Relaxed structures from a DFT study of these cases:
- an O vacancy near the interface of amorphous Al2O3 on amorphous InGaZn4O7
- an O vacancy with added H near the interface of amorphous Al2O3 on amorphous InGaZn4O7

They can include metastable forms and reference structures, such as a clean host or a free molecule. Learned potentials proposed many of the starting structures, and made any amorphous part.

A periodic cell (Al52Ga11HIn11O154Zn44, charge +1), relaxed in r2SCAN:
273
Lattice="11 0 0 0 11 0 0 0 25.5228" pbc="T T T"
Al 3.63 1.346 0.027
Zn 3.552 4.386 0.045
Zn 0.556 1.321 0.192
O 5.504 3.883 0.17
O 8.574 7.757 0.172
Al 10.695 4.571 0.359
Zn 2.262 6.968 0.39
Zn 10.528 7.899 0.437
Zn 5.098 8.633 0.373
Ga 6.667 0.503 0.485
O 7.022 9.734 0.572
In 7.574 5.824 0.662
O 3.222 8.844 0.798
Zn 8.613 2.321 1.414
O 6.007 7.195 1.446
O 2.993 5.588 1.45
O 3.936 1.861 1.69
O 10.416 1.561 1.82
O 6.872 1.363 2.096
O 7.729 3.987 2.062
O 0.876 7.597 2.098
In 7.743 8.455 2.11
In 5.664 3.183 2.237
O 10.846 4.471 2.157
Zn 4.465 6.491 2.396
Zn 1.358 5.697 2.589
O 8.695 6.605 2.56
Zn 2.371 8.898 2.622
Zn 10.7 10.888 2.757
O 9.521 9.365 2.944
Ga 3.028 0.943 3.029
O 1.645 10.667 3.032
Zn 0.319 2.764 3.163
O 4.824 4.844 3.37
Zn 10.457 7.673 3.505
In 8.923 4.818 3.622
O 3.774 7.876 3.627
O 6.935 9.576 3.657
Zn 6.261 0.537 3.758
O 2.141 2.414 3.8
O 4.353 10.914 3.778
O 5.405 2.411 4.278
Zn 5.253 8.896 4.429
O 1.938 5.462 4.469
Ga 8.64 10.041 4.586
O 10.157 3.35 4.705
In 3.377 3.824 4.719
O 10.26 0.175 4.759
Zn 5.721 5.704 4.848
O 0.871 8.361 4.845
O 9.883 6.303 5.039
Zn 2.561 7.322 5.076
Zn 0.999 10.314 5.162
O 7.649 0.486 5.338
O 7.53 4.95 5.257
O 6.309 7.335 5.585
Zn 4.272 0.465 5.655
In 0.331 4.835 5.736
Zn 9.409 1.629 5.846
O 8.852 8.662 5.79
In 6.468 3.08 5.937
Ga 8.094 6.86 5.918
O 2.423 0.227 6.163
O 4.78 4.463 6.15
O 5.076 9.741 6.17
O 1.803 3.55 6.574
In 10.68 7.97 6.593
O 3.231 7.76 6.831
Zn 1.465 1.638 6.949
Zn 6.648 10.729 6.867
O 5.408 1.447 6.991
O 8.108 2.57 7.119
Zn 5.297 8.143 7.256
O 0.505 6.181 7.39
O 0.704 9.537 7.412
Zn 2.724 9.598 7.419
O 10.627 1.53 7.5
O 8.701 6.926 7.735
Zn 4.644 5.051 7.972
Zn 2.293 6.779 8.189
O 6.657 9.587 8.426
Zn 4.188 1.147 8.486
Zn 9.677 2.908 8.504
Ga 1.919 3.82 8.458
O 5.558 6.708 8.529
Zn 10.952 10.888 8.548
Zn 6.928 2.186 8.618
O 2.521 2.099 8.824
O 3.015 5.136 8.931
Zn 10.163 5.78 8.888
O 3.779 10.294 8.924
O 5.901 3.912 8.961
Zn 7.168 5.644 8.989
O 8.684 4.513 9.23
In 8.237 8.482 9.183
O 0.297 3.991 9.306
O 9.395 10.173 9.586
O 2.264 7.709 9.828
O 5.606 1.388 9.879
O 8.517 2.075 10.044
Zn 5.587 10.226 10.092
O 1.062 10.983 10.147
O 10.364 7.161 10.239
Zn 5.352 7.215 10.411
O 7.429 7.069 10.489
Ga 5.317 3.113 10.576
Ga 8.44 0.379 10.738
In 2.734 9.573 10.65
In 2.158 1.654 10.913
Ga 8.391 3.748 10.979
Ga 1.021 7.212 11.055
Zn 10.671 9.926 11.212
Zn 0.366 4.377 11.263
O 4.656 8.808 11.252
O 7.086 10.366 11.313
O 3.691 3.182 11.407
O 6.679 3.84 11.602
O 9.572 4.949 11.739
Zn 8.951 6.943 11.778
O 3.029 0.131 12.044
O 4.925 6.119 12.027
O 1.096 8.819 11.972
O 9.671 0.38 12.104
O 0.722 2.655 12.061
Zn 3.396 4.966 12.144
O 1.527 5.732 12.113
O 9.315 8.721 12.541
Ga 10.258 1.848 12.949
Zn 6.487 5.38 12.853
Zn 4.655 7.845 13.032
Zn 7.637 9.583 12.988
O 8.746 2.906 13.162
H 6.012 1.73 13.603
Zn 10.943 8.749 13.56
Zn 9.466 4.86 13.723
O 8.09 6.217 13.657
Al 3.007 0.023 13.767
O 2.896 7.341 13.916
Zn 1.6 2.842 14.13
O 2.902 4.461 14.126
Al 1.673 5.93 14.094
O 6.356 8.306 14.085
Ga 7.252 2.543 14.192
Zn 4.531 2.938 14.16
O 3.171 1.627 14.317
O 0.227 7.053 14.278
O 0.232 1.391 14.376
O 6.238 4.163 14.394
O 0.13 4.333 14.39
O 4.143 9.788 14.422
O 1.599 10.01 14.633
O 7.229 10.612 14.621
Al 7.622 7.349 14.981
Al 2.84 8.67 15.02
Al 5.763 9.791 15.244
Al 0.432 0.149 15.537
O 7.969 1.92 15.814
O 9.061 7.97 15.862
O 9.803 10.506 15.86
Al 8.163 0.199 15.954
O 1.502 5.782 16.008
Al 10.974 6.94 16.002
Al 3.108 4.418 16.148
Al 5.939 4.85 16.069
O 4.358 5.75 16.056
O 1.714 3.235 16.228
O 4.67 3.259 16.176
Al 0.163 4.258 16.197
O 6.88 6.431 16.276
O 5.385 0.206 16.537
O 10.006 5.65 16.633
O 3.118 8.254 16.662
O 6.215 8.88 16.704
O 7.429 4.207 16.954
O 0.377 8.382 16.987
Al 9.747 9.127 16.98
O 0.946 0.579 17.073
Al 4.941 1.804 17.163
O 10.118 3.178 17.155
Al 1.702 2.029 17.518
Al 8.166 2.672 17.455
Al 3.569 6.499 17.515
Al 8.522 5.447 17.562
O 7.815 10.85 17.675
Al 6.435 7.498 17.843
O 3.36 1.544 17.944
O 3.128 4.745 17.948
Al 1.9 8.626 17.927
Al 6.107 10.24 17.959
O 6.295 2.35 18.224
O 5.059 6.584 18.51
O 7.778 6.638 18.642
O 2.407 7.156 18.68
O 9.574 9.445 18.701
O 2.271 10.047 18.845
O 9.014 1.863 18.852
O 1.206 2.958 18.93
Al 10.328 3.15 19.022
O 9.133 4.549 19.09
O 6.044 8.849 19.118
Al 9.02 0.139 19.213
O 5.139 0.158 19.303
Al 3.373 0.359 19.258
Al 2.565 4.19 19.512
Al 5.811 3.096 19.728
O 4.005 3.107 20.112
O 6.487 4.693 20.095
O 1.154 5.29 20.079
Al 5.226 5.922 20.14
O 0.775 8.424 20.125
Al 10.044 8.482 20.081
Al 8.209 5.616 20.183
O 10.722 0.259 20.284
Al 2.043 6.944 20.379
Al 1.219 10.159 20.436
O 9.421 6.953 20.493
O 7.825 10.881 20.537
Al 5.075 8.639 20.589
O 3.591 5.57 20.664
Al 6.152 0.345 20.833
O 2.492 0.425 20.802
O 10.557 3.044 20.892
O 3.344 8.327 21
O 5.962 2.063 21.16
O 5.882 7.16 21.227
Al 0.58 4.365 21.431
O 9.534 9.178 21.641
Al 10.769 1.459 21.652
O 5.337 10.002 21.651
Al 4.315 2.62 21.85
O 2.195 3.769 22.05
O 8.377 5.553 22.05
O 1.846 6.641 22.166
Al 9.054 7.294 22.207
Al 8.452 10.509 22.219
O 0.99 10.049 22.372
O 9.266 1.158 22.523
Al 3.3 5.324 22.533
Al 2.378 0.32 22.593
O 3.995 1.146 22.78
O 4.734 4.079 22.822
Al 3 8.069 22.773
O 1.084 1.615 22.929
O 6.88 0.312 23.007
O 10.794 4.801 22.976
O 7.658 7.93 23.026
Al 5.995 7.217 23.109
O 4.228 6.816 23.187
O 10.459 7.495 23.297
O 7.561 3.382 23.409
Al 8.965 4.58 23.359
Al 10.648 9.31 23.39
Al 5.099 10.571 23.381
Al 7.924 1.666 23.55
O 3.288 9.844 23.5
Al 0.835 6.351 23.68
Al 1.651 3.257 23.772
O 9.001 9.957 23.891
Al 6.049 4.214 24.012
O 2.284 5.087 24.104
O 5.772 8.868 24.095
O 6.548 5.875 24.234
O 1.959 7.863 24.249
Al 7.729 8.902 24.55
O 3.035 2.733 24.744
Al 2.14 9.568 25.021
O 5.066 0.415 25.081
O 0.411 3.155 25.117
O 9.085 4.724 25.145
O 0.316 9.539 25.108
O 8.048 1.479 25.274
O 0.354 6.139 25.446
O 2.185 0.32 25.5

A periodic cell (Al52Ga11HIn11O154Zn44, charge +1), relaxed in r2SCAN:
273
Lattice="11 0 0 0 11 0 0 0 25.5228" pbc="T T T"
O 2.183 0.325 0
Al 3.624 1.357 0.044
Zn 3.576 4.399 0.047
Zn 0.549 1.323 0.187
O 5.528 3.903 0.169
O 8.557 7.748 0.172
Al 10.68 4.578 0.354
Zn 2.25 6.963 0.368
Zn 10.513 7.902 0.425
Zn 5.088 8.636 0.384
Ga 6.647 0.498 0.513
O 7.005 9.728 0.586
In 7.552 5.811 0.66
O 3.208 8.838 0.788
Zn 8.614 2.307 1.413
O 2.988 5.598 1.438
O 6.008 7.194 1.434
O 3.954 1.878 1.702
O 10.416 1.549 1.82
O 6.877 1.36 2.122
O 7.752 3.982 2.056
O 10.843 4.466 2.146
O 0.869 7.596 2.079
In 7.74 8.444 2.123
In 5.7 3.187 2.27
Zn 4.46 6.508 2.379
Zn 1.351 5.692 2.571
O 8.699 6.595 2.573
Zn 2.357 8.884 2.615
Zn 10.679 10.885 2.772
Ga 3.041 0.944 3.028
O 9.529 9.342 2.971
O 1.653 10.67 3.023
Zn 0.324 2.763 3.156
O 4.857 4.864 3.32
Zn 10.469 7.648 3.494
In 8.933 4.801 3.63
O 3.785 7.895 3.613
O 6.948 9.568 3.666
Zn 6.307 0.608 3.843
O 2.147 2.409 3.802
O 4.391 10.966 3.797
O 5.481 2.496 4.373
O 1.937 5.443 4.439
Zn 5.252 8.94 4.425
Ga 8.644 9.989 4.626
O 10.181 3.345 4.698
In 3.42 3.824 4.654
O 10.273 0.145 4.785
Zn 5.728 5.733 4.826
O 0.922 8.362 4.821
O 9.942 6.302 5.043
Zn 2.601 7.272 5.056
Zn 1.046 10.317 5.088
O 7.553 4.99 5.265
O 7.662 0.424 5.359
O 6.345 7.365 5.561
Zn 4.271 0.51 5.668
In 0.361 4.801 5.732
Zn 9.413 1.566 5.894
Ga 8.118 6.826 5.904
O 8.898 8.631 5.867
O 2.414 0.2 6.147
O 4.641 4.637 6.092
In 6.438 3.221 6.172
O 5.021 9.735 6.191
O 1.816 3.551 6.626
In 10.771 7.927 6.562
O 3.248 7.682 6.82
Zn 6.607 10.781 6.882
O 5.376 1.443 7.003
Zn 1.497 1.621 6.965
O 8.194 2.467 7.144
Zn 5.312 8.113 7.213
O 0.553 6.123 7.429
Zn 2.818 9.573 7.362
O 0.799 9.395 7.533
O 10.688 1.462 7.563
O 8.691 6.787 7.732
Zn 4.673 5.102 7.968
O 6.235 4.01 8.225
Zn 2.323 6.764 8.209
O 6.705 9.615 8.413
Zn 4.232 1.151 8.533
Zn 9.695 2.835 8.542
Ga 1.972 3.803 8.479
O 5.577 6.743 8.529
Zn 0.009 10.804 8.556
O 2.548 2.072 8.812
Zn 6.999 2.317 8.777
Zn 7.288 5.569 8.859
Zn 10.224 5.684 8.92
O 3.827 10.273 8.9
In 8.269 8.445 9.033
O 3.103 5.082 9.108
O 0.406 3.938 9.418
O 8.792 4.425 9.402
O 9.461 10.055 9.611
O 5.68 1.355 9.892
O 2.41 7.625 9.877
O 8.571 1.984 10.076
Zn 5.675 10.2 10.06
O 1.101 10.932 10.186
O 10.458 7.07 10.261
O 7.5 7.054 10.391
Zn 5.478 7.269 10.378
In 2.792 9.557 10.617
Ga 8.528 0.288 10.759
In 2.084 1.672 10.861
Ga 8.43 3.617 11.147
Ga 1.105 7.176 11.055
Zn 3.476 5.055 11.182
O 4.731 8.838 11.239
Zn 10.733 9.783 11.225
Zn 0.385 4.385 11.343
Ga 5.381 2.421 11.357
O 3.673 3.125 11.411
O 6.599 3.832 11.402
O 7.134 10.351 11.371
Zn 8.949 6.945 11.671
O 3.291 0.244 11.805
O 9.607 4.917 11.891
O 4.918 6.113 11.939
O 1.171 8.751 12
O 9.801 0.239 12.098
O 1.711 5.705 12.077
O 0.748 2.656 12.186
O 9.382 8.598 12.642
H 5.497 1.432 12.737
Zn 6.468 5.31 12.743
O 8.547 2.532 12.848
Ga 10.238 1.766 12.932
Zn 4.749 7.844 12.968
Zn 7.746 9.592 13.042
Al 4.007 0.432 13.334
O 7.95 6.277 13.591
Zn 0.011 8.613 13.655
Zn 9.739 5.527 13.75
O 3.009 7.55 13.852
Al 2.067 6.061 14.001
Zn 1.711 2.654 14.099
O 6.308 8.351 14.112
O 3.398 1.728 14.238
Zn 4.533 3.278 14.159
O 2.801 4.401 14.213
O 0.259 6.672 14.255
O 4.207 9.992 14.332
O 0.178 1.417 14.434
O 6.377 4.084 14.395
Ga 8.049 3.159 14.54
O 7.2 10.654 14.616
O 9.783 3.887 14.739
O 1.239 9.707 14.741
Al 2.835 8.932 14.924
Al 7.551 7.352 14.973
Al 5.779 9.792 15.267
Al 0.356 0.062 15.507
O 9.046 7.859 15.82
O 7.917 1.924 15.891
O 9.722 10.466 15.93
Al 8.113 0.208 15.983
O 4.374 5.715 15.993
O 1.882 6.027 15.956
Al 2.99 4.46 16.129
Al 5.941 4.833 16.105
Al 0.268 6.749 16.098
O 1.446 3.308 16.179
O 4.642 3.292 16.175
Al 10.713 3.856 16.226
O 6.825 6.419 16.254
O 5.34 0.191 16.562
O 3.179 8.449 16.569
O 6.355 8.922 16.71
O 10.227 5.516 16.791
Al 9.744 9.001 16.945
O 0.974 0.571 16.983
O 7.504 4.193 16.955
O 0.373 8.271 17.024
Al 4.879 1.814 17.122
O 9.908 2.888 17.364
Al 3.521 6.511 17.397
Al 1.621 2.046 17.501
Al 8.005 2.555 17.624
Al 8.613 5.412 17.628
O 7.742 0.015 17.742
Al 6.425 7.485 17.813
Al 1.949 8.702 17.839
O 3.299 1.591 17.916
O 3.06 4.736 17.91
Al 6.079 10.266 17.991
O 6.197 2.399 18.219
O 5.032 6.551 18.426
O 7.778 6.623 18.608
O 2.424 7.219 18.61
O 9.496 9.432 18.659
O 2.235 10.088 18.839
O 1.124 2.952 18.926
O 5.953 8.838 19.085
O 8.788 1.901 19.168
Al 10.218 3.076 19.176
O 9.15 4.567 19.169
Al 8.939 0.134 19.26
O 5.098 0.185 19.324
Al 3.334 0.411 19.256
Al 2.518 4.194 19.482
Al 5.747 3.112 19.753
O 3.946 3.108 20.106
O 6.451 4.709 20.08
O 1.137 5.3 20.067
Al 5.189 5.947 20.084
O 0.742 8.428 20.128
Al 10.012 8.508 20.065
Al 8.168 5.639 20.206
O 10.684 0.261 20.265
Al 2.025 6.971 20.329
Al 1.195 10.163 20.425
O 9.357 6.994 20.487
O 3.566 5.587 20.628
Al 5.027 8.658 20.583
O 7.748 10.787 20.567
O 2.452 0.453 20.802
Al 6.107 0.356 20.881
O 10.568 3.029 20.979
O 3.298 8.345 20.98
O 5.907 2.08 21.172
O 5.852 7.173 21.191
Al 0.589 4.383 21.443
O 9.535 9.195 21.65
Al 10.755 1.419 21.695
O 5.278 10.002 21.665
Al 4.244 2.642 21.862
O 2.201 3.763 22.057
O 8.363 5.571 22.058
O 1.825 6.643 22.141
Al 9.036 7.316 22.207
Al 8.402 10.476 22.239
O 0.955 10.08 22.362
O 9.233 1.125 22.526
Al 3.288 5.345 22.517
Al 2.357 0.326 22.596
O 3.963 1.157 22.791
O 4.717 4.098 22.815
Al 2.965 8.079 22.756
O 6.836 0.321 22.999
O 1.072 1.615 22.965
O 10.788 4.826 22.974
O 7.628 7.965 23
Al 5.973 7.232 23.088
O 4.207 6.841 23.159
O 10.437 7.506 23.299
O 7.556 3.385 23.396
Al 8.96 4.585 23.354
Al 10.622 9.323 23.386
Al 5.068 10.57 23.398
O 3.255 9.851 23.499
Al 7.897 1.663 23.55
Al 0.818 6.362 23.67
Al 1.65 3.269 23.79
O 8.969 9.951 23.908
Al 6.044 4.226 23.997
O 2.281 5.101 24.097
O 5.751 8.873 24.101
O 6.533 5.893 24.209
O 1.933 7.872 24.234
Al 7.701 8.894 24.563
O 3.034 2.748 24.762
Al 2.124 9.575 25.025
O 5.05 0.413 25.095
O 0.399 3.162 25.117
O 9.071 4.73 25.136
O 0.3 9.554 25.1
O 8.015 1.477 25.276
O 0.341 6.144 25.436

A periodic cell (Al52Ga11HIn11O154Zn44, net moment 1 μB), relaxed in r2SCAN:
273
Lattice="11 0 0 0 11 0 0 0 25.5228" pbc="T T T"
Al 3.623 1.343 0.048
Zn 3.557 4.38 0.062
Zn 0.552 1.315 0.229
O 5.509 3.883 0.17
O 8.562 7.749 0.169
Al 10.678 4.563 0.35
Zn 2.232 6.974 0.411
Zn 5.086 8.629 0.391
Ga 6.639 0.493 0.517
Zn 10.511 7.894 0.451
O 7.006 9.724 0.584
In 7.56 5.804 0.679
O 3.207 8.844 0.8
Zn 8.615 2.298 1.428
O 2.991 5.59 1.448
O 6.007 7.193 1.429
O 3.951 1.865 1.703
O 10.414 1.538 1.836
O 6.867 1.362 2.122
O 7.743 3.97 2.065
O 10.851 4.456 2.138
O 0.879 7.59 2.072
In 7.746 8.442 2.135
In 5.687 3.184 2.29
Zn 4.467 6.502 2.394
O 8.689 6.58 2.548
Zn 1.354 5.674 2.598
Zn 2.361 8.886 2.655
Zn 10.721 10.886 2.821
O 9.543 9.342 2.981
O 1.678 10.675 3.035
Ga 3.053 0.946 3.059
Zn 0.334 2.764 3.172
O 4.878 4.863 3.343
Zn 10.502 7.665 3.515
In 8.942 4.804 3.635
O 3.804 7.894 3.628
O 6.963 9.567 3.681
Zn 6.345 0.587 3.835
O 2.16 2.424 3.813
O 4.426 10.959 3.791
O 5.439 2.47 4.435
Zn 5.231 8.995 4.443
O 1.946 5.458 4.462
Ga 8.67 10.002 4.638
O 10.195 3.354 4.712
In 3.425 3.843 4.696
O 10.3 0.155 4.808
Zn 5.738 5.781 4.841
O 0.97 8.387 4.802
O 9.951 6.332 5.034
Zn 2.627 7.277 5.09
Zn 1.071 10.342 5.222
O 7.561 5.019 5.267
O 7.677 0.435 5.362
Zn 4.371 0.656 5.642
O 6.376 7.411 5.574
In 0.371 4.823 5.772
Zn 9.441 1.608 5.877
Ga 8.153 6.861 5.907
O 8.935 8.666 5.893
O 2.519 0.323 6.138
O 4.665 4.685 6.113
In 6.465 3.275 6.182
O 4.995 9.795 6.225
In 10.825 7.984 6.562
O 1.889 3.607 6.682
O 3.295 7.718 6.844
Zn 1.524 1.694 6.927
Zn 6.636 10.795 6.898
O 5.457 1.479 7.093
O 8.217 2.491 7.134
Zn 5.377 8.136 7.219
Zn 2.977 9.661 7.314
O 0.607 6.205 7.432
O 0.875 9.557 7.37
O 10.737 1.527 7.556
O 8.698 6.818 7.737
Zn 4.672 5.113 7.999
O 6.246 4.033 8.242
Zn 2.386 6.798 8.239
O 6.726 9.602 8.409
Zn 9.711 2.906 8.494
Ga 1.992 3.839 8.545
O 5.576 6.76 8.548
Zn 0.071 10.859 8.534
Zn 4.244 1.228 8.569
Zn 6.99 2.32 8.751
Zn 7.289 5.626 8.835
Zn 10.252 5.759 8.894
O 2.607 2.153 8.988
O 3.871 10.348 8.959
In 8.333 8.479 9.054
O 3.138 5.102 9.21
O 8.812 4.499 9.332
O 0.393 4.028 9.397
O 9.495 10.136 9.584
O 2.384 7.691 9.892
O 5.674 1.429 9.978
Zn 5.684 10.216 10.048
O 8.566 2.064 10.061
O 10.447 7.17 10.228
O 1.14 10.943 10.172
O 7.512 7.11 10.411
Zn 5.501 7.294 10.394
In 2.817 9.594 10.649
Ga 8.55 0.357 10.72
In 2.142 1.645 10.99
Ga 8.474 3.734 11.056
Ga 1.081 7.217 11.058
Zn 10.752 9.9 11.231
Zn 0.394 4.405 11.334
Zn 3.477 5.069 11.268
O 4.741 8.864 11.254
O 7.136 10.441 11.327
Ga 5.517 2.536 11.402
O 6.669 3.973 11.358
Zn 8.971 6.967 11.685
O 3.808 3.13 11.754
O 9.62 5.004 11.832
O 4.92 6.159 11.954
O 1.139 8.787 12.034
O 3.069 0.143 12.094
O 9.777 0.352 12.089
O 0.727 2.668 12.127
O 1.686 5.733 12.077
O 9.323 8.676 12.588
Zn 6.463 5.368 12.769
O 8.607 2.749 12.909
H 6.036 1.84 13.005
Ga 10.228 1.864 12.979
Zn 4.696 7.877 12.976
Zn 7.657 9.591 12.967
O 7.988 6.242 13.642
Zn 10.944 8.582 13.575
Al 2.98 0.051 13.816
Zn 9.614 5.257 13.785
O 2.978 7.455 13.901
Zn 4.261 3.148 13.973
Al 1.941 6.013 14.022
Ga 7.246 2.555 14.116
O 6.335 8.367 14.071
Zn 1.504 2.825 14.163
O 2.763 4.419 14.233
O 0.209 6.799 14.229
O 6.156 4.074 14.303
O 0.18 1.306 14.39
O 3.108 1.641 14.4
O 10.743 3.963 14.462
O 4.148 9.853 14.453
O 7.191 10.7 14.562
O 1.602 9.982 14.688
Al 7.537 7.351 14.975
Al 2.898 8.726 15.071
Al 5.769 9.83 15.227
Al 0.391 0.079 15.554
O 7.875 1.926 15.745
O 9.007 7.868 15.847
Al 8.153 0.203 15.92
O 9.753 10.425 15.852
Al 5.87 4.795 16.032
O 4.315 5.709 16.04
O 1.728 5.931 15.959
Al 0.155 6.763 16.031
O 4.593 3.253 16.118
Al 2.985 4.421 16.148
Al 10.851 3.924 16.19
O 6.759 6.409 16.219
O 1.531 3.252 16.303
O 5.338 0.195 16.539
O 10.096 5.522 16.677
O 3.152 8.297 16.708
O 6.315 8.917 16.67
O 7.4 4.19 16.932
O 0.371 8.302 16.948
Al 9.724 9.013 16.938
O 0.849 0.564 17.095
Al 4.841 1.806 17.089
O 9.88 2.969 17.241
Al 7.995 2.584 17.498
Al 3.505 6.469 17.472
Al 1.622 2.001 17.561
Al 8.534 5.389 17.568
O 7.774 10.981 17.664
Al 6.39 7.476 17.786
O 3.293 1.531 17.934
Al 1.876 8.612 17.941
O 3.075 4.705 17.953
Al 6.091 10.261 17.954
O 6.186 2.358 18.176
O 5.003 6.58 18.478
O 7.746 6.612 18.575
O 9.505 9.434 18.646
O 2.349 7.117 18.66
O 2.243 10.047 18.836
O 8.806 1.893 19.037
O 1.095 2.932 18.958
Al 10.196 3.091 19.111
O 9.124 4.569 19.116
O 5.986 8.838 19.067
Al 8.957 0.141 19.219
O 5.116 0.156 19.315
Al 3.354 0.353 19.26
Al 2.504 4.17 19.517
Al 5.746 3.085 19.709
O 3.947 3.082 20.109
O 6.439 4.684 20.058
O 1.111 5.275 20.094
Al 5.179 5.919 20.105
O 0.729 8.427 20.075
Al 9.995 8.505 20.055
Al 8.154 5.633 20.17
O 10.679 0.259 20.256
Al 2.014 6.922 20.37
Al 1.185 10.157 20.423
O 9.334 6.992 20.462
O 7.773 10.805 20.537
Al 5.043 8.631 20.561
O 3.554 5.557 20.652
O 2.458 0.422 20.793
Al 6.122 0.335 20.867
O 10.502 3.027 20.95
O 3.309 8.313 20.975
O 5.929 2.063 21.139
O 5.86 7.15 21.191
Al 0.547 4.348 21.448
O 9.528 9.185 21.635
Al 10.739 1.427 21.672
O 5.297 9.974 21.65
Al 4.286 2.613 21.85
O 2.169 3.755 22.05
O 8.36 5.553 22.031
O 1.821 6.641 22.159
Al 9.03 7.296 22.193
Al 8.412 10.477 22.223
O 0.957 10.049 22.346
O 9.231 1.121 22.522
Al 3.279 5.315 22.531
Al 2.356 0.309 22.588
O 3.975 1.131 22.765
O 4.715 4.072 22.812
Al 2.975 8.06 22.762
O 1.067 1.601 22.929
O 6.839 0.311 22.975
O 10.766 4.813 22.977
O 7.632 7.944 23.002
Al 5.977 7.212 23.092
O 4.212 6.813 23.158
O 10.439 7.491 23.275
O 7.543 3.37 23.394
Al 8.936 4.582 23.353
Al 10.624 9.305 23.385
Al 5.071 10.551 23.387
O 3.258 9.834 23.488
Al 7.896 1.652 23.553
Al 0.816 6.348 23.681
Al 1.647 3.245 23.784
O 8.969 9.942 23.891
Al 6.033 4.21 24.011
O 2.271 5.076 24.097
O 5.751 8.86 24.098
O 6.543 5.871 24.205
O 1.947 7.852 24.247
Al 7.705 8.885 24.562
O 3.037 2.727 24.748
Al 2.125 9.56 25.028
O 5.05 0.405 25.08
O 0.398 3.143 25.11
O 9.066 4.715 25.134
O 0.301 9.531 25.089
O 8.009 1.466 25.277
O 0.331 6.134 25.434
O 2.177 0.318 25.491
